Relaxed point defects in CdAs2 (I4122)

Each is one defect in a periodic cell, named by the atoms that it adds and removes. Nearby atoms may have rearranged, and its site needn't be the most stable one. Unless it was free, the lattice is the bulk crystal's, which may come from another functional.

One Cd vacancy (As32Cd15, charge +2), relaxed in r2SCAN:
47
Lattice="-8.0529 8.0529 0 -8.0529 -8.0529 0 -8.0529 0 9.4143" pbc="T T T"
Cd -4.125 -3.911 0.035
As -8.531 5.974 0.541
As -7.584 -6.082 0.608
As -8.534 -2.018 0.577
As -7.566 2.001 0.587
Cd -12.167 -0.069 1.177
Cd -3.926 0.078 1.164
As -10.063 -3.5 1.746
As -6.022 3.51 1.746
As -6.085 -4.536 1.767
As -10.002 4.584 1.803
Cd -8.081 0.013 2.343
As -12.558 -6.024 2.927
As -12.624 2.001 2.924
As -11.609 6.082 2.935
As -11.589 -2.013 2.954
Cd -8.13 -4.106 3.515
Cd -7.947 4.119 3.554
As -18.139 -0.492 4.136
As -10.046 -0.502 4.121
As -14.073 0.508 4.137
As -6.022 0.526 4.091
Cd -12.067 -4.026 4.706
Cd -12.071 4.02 4.696
As -16.636 -1.977 5.315
As -8.535 -2.005 5.282
As -15.644 1.984 5.287
As -7.516 2.045 5.274
Cd -20.226 -0.077 5.916
Cd -12.067 0.011 5.89
As -14.028 -4.51 6.496
As -10.05 -3.49 6.452
As -14.117 3.53 6.46
As -10.052 4.509 6.463
Cd -8.063 0.062 7.038
Cd -16.139 0.025 7.097
As -12.605 2.013 7.637
As -19.639 -2.051 7.655
As -11.56 -1.968 7.663
As -20.57 2.038 7.657
Cd -16.165 3.93 8.197
Cd -16.142 -4.152 8.261
As -9.988 -0.495 8.85
As -22.118 0.541 8.796
As -14.068 0.492 8.839
As -18.123 -0.528 8.857
Cd -12.079 4.025 9.406

One As vacancy (As31Cd16, charge +1), relaxed in r2SCAN:
47
Lattice="-8.0529 8.0529 0 -8.0529 -8.0529 0 -8.0529 0 9.4143" pbc="T T T"
Cd -4.036 -3.972 0.025
As -8.58 -2 0.601
As -7.594 2.01 0.587
As -8.574 6.024 0.573
Cd -12.086 -0.05 1.15
Cd -4.076 0.013 1.187
As -6.209 -5.017 1.362
As -10.075 -3.56 1.712
As -6.064 3.518 1.774
As -10.103 4.558 1.795
Cd -8.051 0.035 2.363
Cd -15.805 -0.558 2.579
As -12.597 2.046 2.847
As -12.589 -6.029 2.947
As -11.539 -2.027 2.937
As -11.627 6.081 2.958
Cd -8.12 -4.213 3.401
Cd -8.101 3.991 3.541
As -9.998 -0.524 4.128
As -18.158 -0.445 4.129
As -13.997 0.526 4.148
As -6.049 0.52 4.132
Cd -11.994 -4.04 4.689
Cd -12.151 4.044 4.658
As -16.674 -2.016 5.293
As -8.447 -2.015 5.293
As -15.608 1.984 5.261
As -7.554 2.039 5.329
Cd -20.199 -0.015 5.93
Cd -11.993 0.016 5.899
As -13.999 -4.551 6.441
As -10 -3.5 6.461
As -14.105 3.505 6.456
As -10.109 4.471 6.459
Cd -16.144 0.022 7.048
Cd -8.117 0.179 7.184
As -19.681 -2.053 7.629
As -12.588 2.004 7.641
As -11.542 -1.997 7.652
As -20.65 1.984 7.741
Cd -15.813 -3.469 8.006
Cd -16.11 3.983 8.225
As -18.156 -0.53 8.792
As -14.112 0.507 8.815
As -10.07 -0.469 8.876
As -22.314 0.989 9.225
Cd -12.136 4.017 9.401

One As vacancy (As31Cd16, charge +3), relaxed in r2SCAN:
47
Lattice="-8.0529 8.0529 0 -8.0529 -8.0529 0 -8.0529 0 9.4143" pbc="T T T"
Cd -4.021 -3.958 0.021
As -8.562 -1.957 0.602
As -7.536 2.009 0.585
As -8.554 5.975 0.571
Cd -12.06 -0.055 1.153
Cd -4.056 0.017 1.19
As -6.237 -4.999 1.317
As -10.052 -3.512 1.696
As -6.033 3.53 1.786
As -10.085 4.527 1.793
Cd -8.059 0.068 2.378
Cd -15.83 -0.588 2.579
As -12.655 2.069 2.816
As -11.538 -2.016 2.946
As -11.622 6.063 2.934
As -12.582 -6.026 2.957
Cd -8.184 -4.218 3.442
Cd -8.085 3.99 3.544
As -18.168 -0.467 4.133
As -9.993 -0.521 4.141
As -14.001 0.514 4.115
As -6.036 0.54 4.145
Cd -12.011 -4.023 4.701
Cd -12.161 4.083 4.662
As -15.602 1.969 5.243
As -16.677 -2.017 5.296
As -8.451 -2.015 5.293
As -7.545 2.053 5.344
Cd -20.211 -0.053 5.93
Cd -12.008 0.001 5.884
As -9.994 -3.507 6.445
As -14.092 3.481 6.444
As -14.001 -4.539 6.472
As -10.117 4.485 6.457
Cd -16.134 0.029 7.043
Cd -8.187 0.191 7.143
As -11.532 -2.005 7.64
As -12.581 1.998 7.632
As -19.674 -2.039 7.652
As -20.705 1.96 7.77
Cd -15.833 -3.449 8.013
Cd -16.115 3.952 8.209
As -18.138 -0.501 8.793
As -14.082 0.49 8.801
As -10.044 -0.518 8.898
As -22.337 0.988 9.279
Cd -12.113 4.011 9.399

One As vacancy (As31Cd16, charge -1), relaxed in r2SCAN:
47
Lattice="-8.0529 8.0529 0 -8.0529 -8.0529 0 -8.0529 0 9.4143" pbc="T T T"
Cd -4.05 -3.988 0.018
As -8.607 5.988 0.512
As -7.578 2.012 0.586
As -8.599 -1.958 0.657
Cd -12.117 -0.052 1.147
Cd -4.069 -0.065 1.186
As -6.192 -4.314 1.578
As -10.105 -3.506 1.787
As -6.057 3.526 1.766
As -10.078 4.528 1.78
Cd -15.75 -0.087 2.068
Cd -8.061 0.035 2.399
As -12.711 2.158 2.741
As -4.555 2 2.934
As -11.645 -2.007 2.968
As -11.572 6.064 2.991
Cd -7.997 -3.96 3.474
Cd -8.074 3.995 3.555
As -14.081 0.598 4.037
As -18.019 -0.477 4.058
As -10.096 -0.504 4.129
As -6.039 0.485 4.15
Cd -12.118 -4.07 4.728
Cd -11.97 3.948 4.694
As -16.549 -2.017 5.295
As -8.569 -2.016 5.294
As -15.636 2.047 5.252
As -7.587 1.975 5.336
Cd -12.108 0.048 5.86
Cd -20.027 0.077 5.895
As -14.093 3.543 6.437
As -14.088 -4.624 6.549
As -18.019 -3.554 6.533
As -10.098 -3.529 6.454
Cd -16.122 0.023 7.032
Cd -7.985 -0.081 7.114
As -19.628 -2.04 7.591
As -11.636 -2.017 7.62
As -12.607 2.03 7.653
As -20.771 1.87 7.844
Cd -16.119 3.988 8.186
Cd -15.732 -3.952 8.543
As -18.133 -0.506 8.805
As -10.104 -0.507 8.798
As -14.107 0.501 8.82
As -22.315 0.31 9.024
Cd -20.177 -3.958 9.403

One As vacancy (As31Cd16, charge -3), loosely relaxed in r2SCAN:
47
Lattice="-8.0529 8.0529 0 -8.0529 -8.0529 0 -8.0529 0 9.4143" pbc="T T T"
As -8.602 -2.092 0.534
As -7.593 2.003 0.579
As -8.51 6.122 0.578
Cd -12.27 0.032 1.125
Cd -3.969 -0.007 1.204
As -10.182 -3.484 1.734
As -6.079 3.53 1.748
As -10.018 4.586 1.742
As -5.869 -4.006 1.942
Cd -16.379 0.816 1.946
Cd -8.055 -0.114 2.298
As -11.677 -1.961 2.924
As -4.564 2.031 2.936
As -12.64 2.144 2.896
As -11.521 6.077 2.998
Cd -8.232 -4.495 3.27
Cd -8.09 4.02 3.555
As -14.161 0.539 4.007
As -17.999 -0.476 4.115
As -10.09 -0.497 4.094
As -6.067 0.511 4.115
Cd -12.214 -3.979 4.731
Cd -11.902 3.946 4.77
As -8.575 -2.098 5.156
As -7.595 2.012 5.322
As -16.606 -2.054 5.351
As -15.611 1.963 5.364
Cd -20.022 0.032 5.797
Cd -12.208 -0.012 5.797
As -10.085 -3.545 6.414
As -14.101 3.519 6.461
As -14.144 -4.534 6.562
As -18.073 -3.583 6.583
Cd -7.981 -0.164 6.991
Cd -16.096 -0.083 7.114
As -19.663 -2.012 7.594
As -11.583 -2.004 7.594
As -20.6 1.978 7.597
As -12.6 2.006 7.654
Cd -16.088 4.124 8.233
As -18.167 -0.515 8.842
As -10.048 -0.477 8.765
As -22.282 0.627 8.794
As -14.083 0.489 8.87
Cd -15.298 -4.929 9.255
Cd -20.077 4.032 9.382
Cd -12.134 4.049 9.366

One As vacancy (As31Cd16, charge +2, atomic moments summing to 0.5 μB), relaxed in r2SCAN:
47
Lattice="-8.0529 8.0529 0 -8.0529 -8.0529 0 -8.0529 0 9.4143" pbc="T T T"
Cd -4.027 -3.966 0.026
As -8.571 -1.976 0.604
As -7.571 2.01 0.587
As -8.568 5.999 0.569
Cd -12.073 -0.054 1.148
Cd -4.067 0.015 1.191
As -6.223 -5.012 1.341
As -10.062 -3.538 1.702
As -6.047 3.519 1.777
As -10.093 4.542 1.796
Cd -8.058 0.056 2.373
Cd -15.821 -0.573 2.576
As -12.621 2.058 2.829
As -11.534 -2.021 2.94
As -11.622 6.073 2.949
As -12.582 -6.027 2.954
Cd -8.163 -4.213 3.433
Cd -8.088 3.996 3.54
As -18.16 -0.455 4.131
As -9.998 -0.518 4.135
As -13.999 0.522 4.127
As -6.042 0.533 4.139
Cd -12.005 -4.029 4.694
Cd -12.154 4.065 4.661
As -16.673 -2.016 5.294
As -8.456 -2.015 5.293
As -15.604 1.975 5.254
As -7.55 2.048 5.334
Cd -20.205 -0.037 5.928
Cd -12.003 0.005 5.893
As -14.097 3.491 6.45
As -13.999 -4.549 6.46
As -9.998 -3.51 6.452
As -10.109 4.477 6.457
Cd -16.136 0.025 7.046
Cd -8.164 0.185 7.153
As -19.675 -2.047 7.639
As -11.531 -2.003 7.647
As -12.582 2.001 7.635
As -20.674 1.97 7.759
Cd -15.824 -3.46 8.013
Cd -16.113 3.965 8.215
As -18.145 -0.515 8.791
As -14.097 0.504 8.81
As -10.058 -0.489 8.889
As -22.328 0.989 9.25
Cd -12.124 4.013 9.398

One interstitial Cd atom (As32Cd17, charge +2), relaxed in r2SCAN:
49
Lattice="-8.0529 8.0529 0 -8.0529 -8.0529 0 -8.0529 0 9.4143" pbc="T T T"
As -8.57 5.929 0.528
As -7.598 -6.112 0.616
As -8.521 -2.165 0.626
As -7.562 1.934 0.574
Cd -4.058 -0.096 1.093
Cd -12.079 -0.095 1.166
As -10.159 -3.63 1.7
As -14.027 3.412 1.7
As -6.035 3.454 1.741
As -10.068 4.455 1.759
Cd -15.958 -0.269 2.292
Cd -8.076 -0.057 2.33
As -11.63 -2.116 2.943
As -12.557 1.91 2.934
As -4.539 1.908 2.908
As -11.621 5.972 2.878
Cd -9.633 -5.805 3.334
Cd -8.059 3.943 3.515
Cd -7.435 -3.592 3.581
As -18.16 -0.583 4.103
As -10.09 -0.591 4.064
As -14.095 0.413 4.089
As -6.04 0.407 4.119
Cd -12.208 -4.049 4.724
Cd -12.032 3.934 4.67
As -16.579 -2.06 5.259
As -8.582 -2.034 5.317
As -15.653 1.883 5.268
As -7.576 1.925 5.268
Cd -20.172 -0.101 5.911
Cd -12.086 -0.093 5.851
As -10.059 -3.626 6.406
As -14.134 3.47 6.394
As -10.052 4.48 6.427
As -14.115 -4.641 6.487
Cd -16.137 -0.098 7.087
Cd -8.057 -0.029 7.078
As -19.633 -2.094 7.634
As -11.594 -2.111 7.594
As -12.606 1.946 7.56
As -20.639 1.92 7.655
Cd -16.151 -4.141 8.213
Cd -16.144 3.893 8.198
As -10.071 -0.599 8.782
As -14.098 0.445 8.776
As -18.098 -0.632 8.865
As -22.16 0.424 8.85
Cd -12.155 3.952 9.324
Cd -20.058 3.929 9.357

One interstitial Cd atom (As32Cd17, charge +1, atomic moments summing to 0.6 μB), relaxed in r2SCAN:
49
Lattice="-8.0529 8.0529 0 -8.0529 -8.0529 0 -8.0529 0 9.4143" pbc="T T T"
As -7.545 -6.132 0.55
As -8.518 -2.097 0.549
As -7.546 1.928 0.533
As -8.54 5.947 0.522
Cd -3.987 -0.063 1.126
Cd -12.028 -0.013 1.077
As -10.046 -3.596 1.734
As -14.046 3.427 1.7
As -6.043 3.482 1.703
As -10.05 4.439 1.702
Cd -16.062 -0.115 2.274
Cd -8.029 -0.079 2.296
As -11.56 -2.036 2.851
As -12.542 1.923 2.896
As -4.535 1.937 2.874
As -11.602 5.927 2.865
Cd -7.94 -4.04 3.459
Cd -8.08 3.906 3.475
As -14.034 0.372 4.036
As -18.062 -0.671 4.054
As -10.024 -0.577 4.073
As -6.018 0.412 4.067
Cd -12.447 -3.747 4.647
Cd -10.297 -5.88 4.68
Cd -12.057 3.939 4.662
As -8.521 -2.096 5.248
As -15.521 1.905 5.249
As -7.562 1.907 5.234
As -16.537 -2.136 5.277
Cd -20.156 -0.149 5.84
Cd -12.023 -0.038 5.841
As -10.054 -3.584 6.425
As -14.053 3.482 6.446
As -10.041 4.437 6.429
As -14.126 -4.643 6.465
Cd -16.053 -0.104 7.032
Cd -8.043 -0.085 7.018
As -19.617 -2.105 7.609
As -11.603 -2.073 7.61
As -20.602 1.932 7.576
As -12.555 1.947 7.608
Cd -16.151 -4.135 8.231
Cd -16.123 3.916 8.189
As -18.079 -0.59 8.766
As -10.046 -0.58 8.776
As -22.122 0.423 8.764
As -14.053 0.426 8.786
Cd -20.087 3.925 9.345
Cd -12.055 3.943 9.378

One interstitial As atom (As33Cd16, charge +1), relaxed in r2SCAN:
49
Lattice="-8.0529 8.0529 0 -8.0529 -8.0529 0 -8.0529 0 9.4143" pbc="T T T"
Cd -12.114 4.001 0.05
As -8.602 5.651 0.518
As -7.581 -6.007 0.568
As -8.547 -1.954 0.601
As -7.549 2.013 0.555
Cd -12.125 0.008 1.19
Cd -3.998 0.003 1.233
As -5.764 3.486 1.298
As -9.997 -3.509 1.796
As -14.112 3.505 1.814
As -10.161 4.372 1.864
As -14.682 -2.331 2.082
Cd -8.017 0.01 2.374
Cd -16.297 0.291 2.449
As -12.548 -5.921 2.941
As -11.533 -1.981 2.923
As -12.611 1.965 2.981
As -11.61 6.015 2.967
Cd -8.017 -4.036 3.589
Cd -8.093 4.128 3.695
As -10.023 -0.479 4.142
As -6.029 0.628 4.077
As -18.154 -0.523 4.157
As -14.099 0.435 4.175
Cd -12.193 -3.88 4.712
Cd -12.047 3.986 4.713
As -8.534 -2.017 5.313
As -15.586 1.992 5.349
As -7.588 2.063 5.312
As -16.637 -1.925 5.436
Cd -12.025 -0.056 5.902
Cd -20.177 0.062 5.877
As -10.1 -3.502 6.436
As -14.114 -4.484 6.503
As -18.171 -3.428 6.527
As -14.024 3.503 6.476
Cd -7.992 -0.036 7.055
Cd -16.132 0.057 7.158
As -12.508 1.954 7.579
As -12.587 -5.99 7.651
As -19.731 -1.921 7.697
As -11.507 -1.996 7.773
Cd -16.198 3.782 8.042
Cd -16.113 -3.935 8.243
As -22.151 0.54 8.814
As -14.028 0.484 8.832
As -18.157 -0.456 8.872
As -9.912 -0.53 8.965
Cd -19.698 -4.173 9.21

One interstitial As atom (As33Cd16, charge +3), relaxed in r2SCAN:
49
Lattice="-8.0529 8.0529 0 -8.0529 -8.0529 0 -8.0529 0 9.4143" pbc="T T T"
Cd -4.109 -4.053 0.003
As -7.548 -5.943 0.492
As -8.59 -2.031 0.571
As -7.599 1.999 0.578
As -8.456 5.909 0.708
Cd -12.176 -0.133 1.136
Cd -4.09 0 1.173
As -10.081 -3.567 1.74
As -6.034 3.557 1.691
As -14.09 3.491 1.817
As -10.13 4.514 1.76
Cd -8.07 -0.055 2.331
Cd -16.795 0.683 2.286
As -12.596 -6.001 2.927
As -11.597 -2.052 2.938
As -12.624 1.885 2.91
As -11.655 6.032 2.927
As -15.072 -1.749 3.139
Cd -8.424 3.435 3.419
Cd -8.058 -3.963 3.52
As -10.096 -0.507 4.109
As -18.321 -0.403 4.114
As -6.058 0.507 4.062
As -14.077 0.44 4.284
Cd -12.114 3.962 4.641
Cd -12.094 -4.028 4.727
As -16.61 -1.715 5.221
As -8.581 -2.006 5.295
As -15.718 2.004 5.285
As -7.54 1.953 5.35
Cd -20.339 -0.069 5.927
Cd -11.938 -0.007 6.003
As -9.924 4.504 6.238
As -14.111 3.491 6.413
As -14.08 -4.526 6.458
As -10.08 -3.487 6.507
Cd -8.033 -0.089 7.083
Cd -16.228 0.19 7.189
As -19.569 -2.113 7.481
As -12.611 1.997 7.629
As -20.643 1.996 7.651
As -11.527 -1.985 7.808
Cd -16.059 -3.894 8.155
Cd -16.161 3.892 8.165
As -18.18 -0.57 8.798
As -22.178 0.495 8.828
As -14.111 0.489 8.82
As -9.94 -0.492 8.984
Cd -12.034 3.994 9.33

One interstitial As atom (As33Cd16, charge -1), relaxed in r2SCAN:
49
Lattice="-8.0529 8.0529 0 -8.0529 -8.0529 0 -8.0529 0 9.4143" pbc="T T T"
Cd -4.069 3.993 0.042
Cd -12.075 3.982 0.075
As -8.569 5.703 0.337
As -7.622 -5.864 0.547
As -8.611 -1.978 0.591
As -7.495 1.88 0.577
Cd -4.024 -0.119 1.13
Cd -12.562 -0.292 1.247
As -10.03 -3.572 1.781
As -5.963 3.33 1.759
As -14.085 3.54 1.836
As -10.053 4.414 1.797
As -15.069 -1.49 1.973
Cd -8.067 -0.04 2.388
Cd -16.567 0.549 2.474
As -11.559 5.997 2.924
As -11.527 -2.072 2.977
As -12.608 1.929 2.957
As -4.454 1.863 2.952
Cd -7.813 4.406 3.505
Cd -8.061 -4.073 3.594
As -10.042 -0.543 4.148
As -18.267 -0.48 4.245
As -14.092 0.46 4.233
As -6.088 0.505 4.169
Cd -12.117 -4.071 4.637
Cd -12.07 3.964 4.667
As -7.624 2.131 5.197
As -8.533 -2.048 5.336
As -15.58 1.989 5.398
As -16.719 -1.92 5.451
Cd -12.093 -0.054 5.907
Cd -20.259 0.009 5.996
As -14.14 -4.428 6.394
As -10.102 -3.569 6.416
As -18.232 -3.454 6.534
As -14.018 3.515 6.52
Cd -8.109 0.102 6.971
Cd -16.265 0.038 7.215
As -12.657 -5.926 7.622
As -11.585 -2.058 7.674
As -12.511 1.971 7.668
As -19.771 -1.992 7.766
Cd -16.22 3.671 8.08
Cd -16.155 -3.915 8.183
As -22.254 0.655 8.748
As -9.988 -0.595 8.824
As -14.039 0.403 8.768
As -18.28 -0.465 8.977

One interstitial As atom (As33Cd16, charge -3), loosely relaxed in r2SCAN:
49
Lattice="-8.0529 8.0529 0 -8.0529 -8.0529 0 -8.0529 0 9.4143" pbc="T T T"
Cd -12.016 4.033 0.001
Cd -4.077 3.96 0.133
As -8.585 -2.019 0.526
As -7.553 1.889 0.498
As -8.322 6.028 0.52
As -7.619 -5.965 0.574
Cd -3.962 0.05 1.056
Cd -12.605 -0.308 1.271
As -9.959 4.59 1.722
As -9.969 -3.612 1.763
As -6.059 3.295 1.771
As -14.06 3.543 1.756
As -14.694 -1.785 2.343
Cd -8.084 -0.013 2.297
Cd -16.338 0.269 2.455
As -12.584 1.979 2.938
As -11.566 6.061 2.888
As -11.447 -2.107 2.961
As -4.528 1.846 2.967
Cd -7.98 -4.016 3.572
Cd -7.993 4.185 3.592
As -9.981 -0.571 4.113
As -6.091 0.382 4.138
As -18.235 -0.47 4.228
As -14.056 0.585 4.316
Cd -12.127 -4.071 4.631
Cd -12.173 4.088 4.638
As -7.604 2.006 5.224
As -8.54 -2.069 5.369
As -15.557 2.123 5.438
As -16.75 -1.958 5.473
Cd -11.944 0.112 5.876
Cd -20.25 -0.026 5.981
As -14.162 -4.516 6.393
As -10.137 -3.625 6.423
As -10.222 4.57 6.533
As -14.043 3.642 6.589
Cd -8.375 0.167 7.048
Cd -16.284 0.1 7.152
As -11.825 -2.135 7.416
As -12.701 -6.018 7.652
As -12.538 2.033 7.684
As -19.778 -2.012 7.806
Cd -16.192 -4.018 8.169
Cd -16.169 4.025 8.228
As -10.251 -0.692 8.673
As -14.075 0.413 8.722
As -22.321 0.54 8.723
As -18.262 -0.474 8.961

One interstitial As atom (As33Cd16, charge +2, atomic moments summing to 0.6 μB), relaxed in r2SCAN:
49
Lattice="-8.0529 8.0529 0 -8.0529 -8.0529 0 -8.0529 0 9.4143" pbc="T T T"
Cd -12.153 3.959 0.023
As -7.605 -6.018 0.519
As -8.554 5.955 0.495
As -8.595 -2.013 0.572
As -7.57 2.008 0.55
Cd -12.259 -0.161 1.141
Cd -4.047 0.011 1.153
As -10.082 -3.555 1.738
As -6.048 3.555 1.698
As -10.109 4.554 1.725
As -14.124 3.438 1.81
Cd -16.449 0.125 2.142
Cd -8.078 -0.016 2.312
As -11.606 -2.048 2.936
As -12.619 1.884 2.915
As -4.557 2.035 2.899
As -11.629 6.055 2.921
Cd -8.289 3.605 3.373
Cd -8.077 -4.012 3.507
As -14.878 -1.666 3.645
As -10.083 -0.521 4.091
As -18.277 -0.347 4.054
As -6.086 0.516 4.056
As -13.967 0.522 4.481
Cd -12.102 3.994 4.629
Cd -12.156 -4.034 4.684
As -8.599 -2.049 5.275
As -15.698 2.033 5.326
As -7.59 1.978 5.312
As -16.686 -1.623 5.379
Cd -20.296 -0.036 5.872
Cd -11.815 0.059 6.049
As -9.941 4.532 6.288
As -10.13 -3.554 6.433
As -14.088 3.531 6.441
As -14.119 -4.539 6.457
Cd -8.079 -0.086 7.036
Cd -16.269 0.269 7.264
As -19.595 -2.072 7.503
As -12.62 -6.067 7.633
As -11.661 -2.087 7.666
As -12.588 2.035 7.667
Cd -16.194 3.921 8.147
Cd -16.076 -3.932 8.198
As -10.09 -0.567 8.8
As -18.215 -0.545 8.847
As -22.212 0.483 8.784
As -14.084 0.491 8.812
Cd -12.05 4.033 9.359

Cd in place of one As atom (As31Cd17, charge +1), relaxed in r2SCAN:
48
Lattice="-8.0529 8.0529 0 -8.0529 -8.0529 0 -8.0529 0 9.4143" pbc="T T T"
Cd -4.066 -4.024 0.01
As -8.609 6.002 0.524
Cd -7.044 -6.034 0.577
As -8.608 -1.982 0.646
As -7.606 2.009 0.584
Cd -12.112 -0.008 1.158
Cd -4.095 -0.03 1.218
As -10.112 -3.559 1.728
As -6.068 3.52 1.749
As -10.091 4.524 1.77
As -6.005 -4.146 1.942
Cd -8.082 0.047 2.388
Cd -15.803 -0.556 2.484
As -11.634 -2.035 2.914
As -4.557 2.025 2.942
As -12.602 2.126 2.866
As -11.566 6.065 2.986
Cd -8.193 -4.077 3.544
Cd -8.085 4.003 3.522
As -18.078 -0.457 4.091
As -10.104 -0.527 4.098
As -6.064 0.523 4.133
As -14.054 0.577 4.089
Cd -12.069 -4.05 4.705
Cd -12.059 4.037 4.749
As -16.604 -2.018 5.291
As -8.583 -2.017 5.291
As -15.648 1.997 5.265
As -7.598 2.022 5.317
Cd -20.106 -0.015 5.833
Cd -12.067 0.019 5.879
As -14.057 -4.611 6.494
As -18.082 -3.575 6.491
As -10.105 -3.505 6.484
As -14.119 3.499 6.451
Cd -8.193 0.043 7.038
Cd -16.131 0.013 7.059
As -19.622 -2.043 7.598
As -12.611 1.996 7.641
As -11.632 -1.997 7.671
As -20.655 1.894 7.717
Cd -15.811 -3.477 8.096
Cd -16.138 3.971 8.196
As -22.113 0.117 8.644
As -18.142 -0.505 8.811
As -14.118 0.498 8.835
As -10.11 -0.471 8.856
Cd -12.151 4.052 9.367

Cd in place of one As atom (As31Cd17, charge -1), loosely relaxed in r2SCAN:
48
Lattice="-8.0529 8.0529 0 -8.0529 -8.0529 0 -8.0529 0 9.4143" pbc="T T T"
Cd -7.37 -6.048 0.596
As -8.563 -1.949 0.564
As -7.577 2.01 0.583
As -8.557 5.973 0.614
Cd -12.197 -0.023 1.176
Cd -4.018 -0.008 1.175
As -10.046 -3.496 1.72
As -10.103 4.466 1.745
As -6.033 3.513 1.756
As -5.968 -4.26 1.96
Cd -16.109 0 2.352
Cd -8.073 0.008 2.354
As -11.58 -2.014 2.932
As -12.599 2.046 2.95
As -4.505 2.005 2.909
As -11.582 6.023 2.945
Cd -8.159 -4.132 3.53
Cd -8.078 4.019 3.503
As -18.109 -0.515 4.115
As -10.06 -0.509 4.123
As -14.074 0.509 4.149
As -6.028 0.508 4.092
Cd -12.066 -4.057 4.694
Cd -12.083 4.046 4.738
As -16.601 -2.021 5.293
As -8.529 -2.02 5.284
As -15.605 1.994 5.329
As -7.55 2.022 5.262
Cd -20.138 -0.029 5.85
Cd -12.077 0.022 5.883
As -14.066 -4.541 6.429
As -18.102 -3.529 6.482
As -10.059 -3.524 6.456
As -14.081 3.508 6.493
Cd -8.149 0.074 7.044
Cd -16.125 -0.007 7.082
As -19.633 -2.009 7.64
As -11.575 -2.014 7.647
As -20.634 1.985 7.62
As -12.556 2.013 7.674
Cd -16.063 -3.995 8.236
Cd -16.125 4.02 8.231
As -22.069 0.254 8.606
As -18.157 -0.447 8.837
As -14.082 0.505 8.83
As -10.038 -0.537 8.862
Cd -12.186 -4.006 9.402
Cd -12.077 4.027 9.409

Cd in place of one As atom (As31Cd17, charge -3), relaxed in r2SCAN:
48
Lattice="-8.0529 8.0529 0 -8.0529 -8.0529 0 -8.0529 0 9.4143" pbc="T T T"
As -8.527 -1.988 0.529
Cd -7.571 -6.052 0.573
As -7.537 2.01 0.582
As -8.533 6.009 0.642
Cd -12.123 0 1.207
Cd -3.949 0.011 1.176
As -10.073 4.453 1.738
As -10.025 -3.479 1.76
As -5.997 3.517 1.752
As -13.949 3.699 1.857
Cd -8.057 -0.043 2.331
Cd -16.414 0.255 2.358
As -12.536 -6.052 2.928
As -11.625 5.964 2.921
As -11.55 -1.976 2.966
As -12.551 2.031 2.968
Cd -8.02 -4.1 3.458
Cd -8.057 4.028 3.508
As -18.176 -0.56 4.135
As -14.112 0.499 4.095
As -6.027 0.513 4.094
As -10.024 -0.482 4.169
Cd -12.15 -3.995 4.719
Cd -12.071 3.98 4.722
As -16.628 -2.016 5.289
As -8.479 -2.014 5.294
As -15.606 1.997 5.318
As -7.55 2.026 5.268
Cd -20.131 0.035 5.862
Cd -12.15 -0.035 5.863
As -10.025 -3.55 6.413
As -10.117 4.58 6.45
As -14.108 -4.528 6.489
As -14.08 3.512 6.488
Cd -16.109 -0.009 7.072
Cd -8.026 0.079 7.132
As -11.551 -2.056 7.617
As -20.599 1.99 7.612
As -19.679 -1.947 7.661
As -12.542 2.02 7.657
Cd -16.4 -4.275 8.229
Cd -16.112 4.066 8.252
As -21.989 0.309 8.716
As -10.029 -0.551 8.825
As -18.124 -0.439 8.843
As -14.05 0.498 8.832
Cd -20.052 -4.046 9.411
Cd -12.129 -4.028 9.377

Cd in place of one As atom (As31Cd17, charge +2, atomic moments summing to 0.6 μB), loosely relaxed in r2SCAN:
48
Lattice="-8.0529 8.0529 0 -8.0529 -8.0529 0 -8.0529 0 9.4143" pbc="T T T"
Cd -4.041 -4.015 0.011
As -8.607 6 0.529
Cd -7.1 -6.039 0.575
As -8.604 -1.981 0.64
As -7.626 2.009 0.584
Cd -12.093 -0.014 1.157
Cd -4.089 -0.015 1.206
As -10.101 -3.553 1.725
As -6.067 3.506 1.751
As -10.09 4.53 1.777
As -5.999 -4.151 1.935
Cd -8.081 0.05 2.386
Cd -15.797 -0.552 2.487
As -12.61 2.125 2.849
As -11.626 -2.029 2.915
As -4.548 2.025 2.938
As -11.575 6.074 2.976
Cd -8.192 -4.078 3.541
Cd -8.086 3.98 3.519
As -18.08 -0.456 4.103
As -10.1 -0.521 4.101
As -6.061 0.527 4.127
As -14.046 0.589 4.094
Cd -12.062 -4.05 4.699
Cd -12.084 4.053 4.741
As -16.624 -2.018 5.291
As -8.592 -2.017 5.292
As -15.649 2.004 5.264
As -7.6 2.014 5.32
Cd -20.131 -0.029 5.841
Cd -12.06 0.02 5.885
As -14.048 -4.624 6.489
As -10.1 -3.512 6.482
As -14.116 3.496 6.457
As -10.031 4.476 6.479
Cd -8.192 0.044 7.043
Cd -16.135 0.035 7.064
As -19.629 -2.05 7.608
As -12.604 1.997 7.646
As -11.621 -2 7.669
As -20.66 1.897 7.734
Cd -15.804 -3.483 8.091
Cd -16.138 3.967 8.198
As -22.103 0.117 8.646
As -18.142 -0.51 8.808
As -14.118 0.512 8.833
As -10.099 -0.474 8.861
Cd -12.144 4.039 9.379
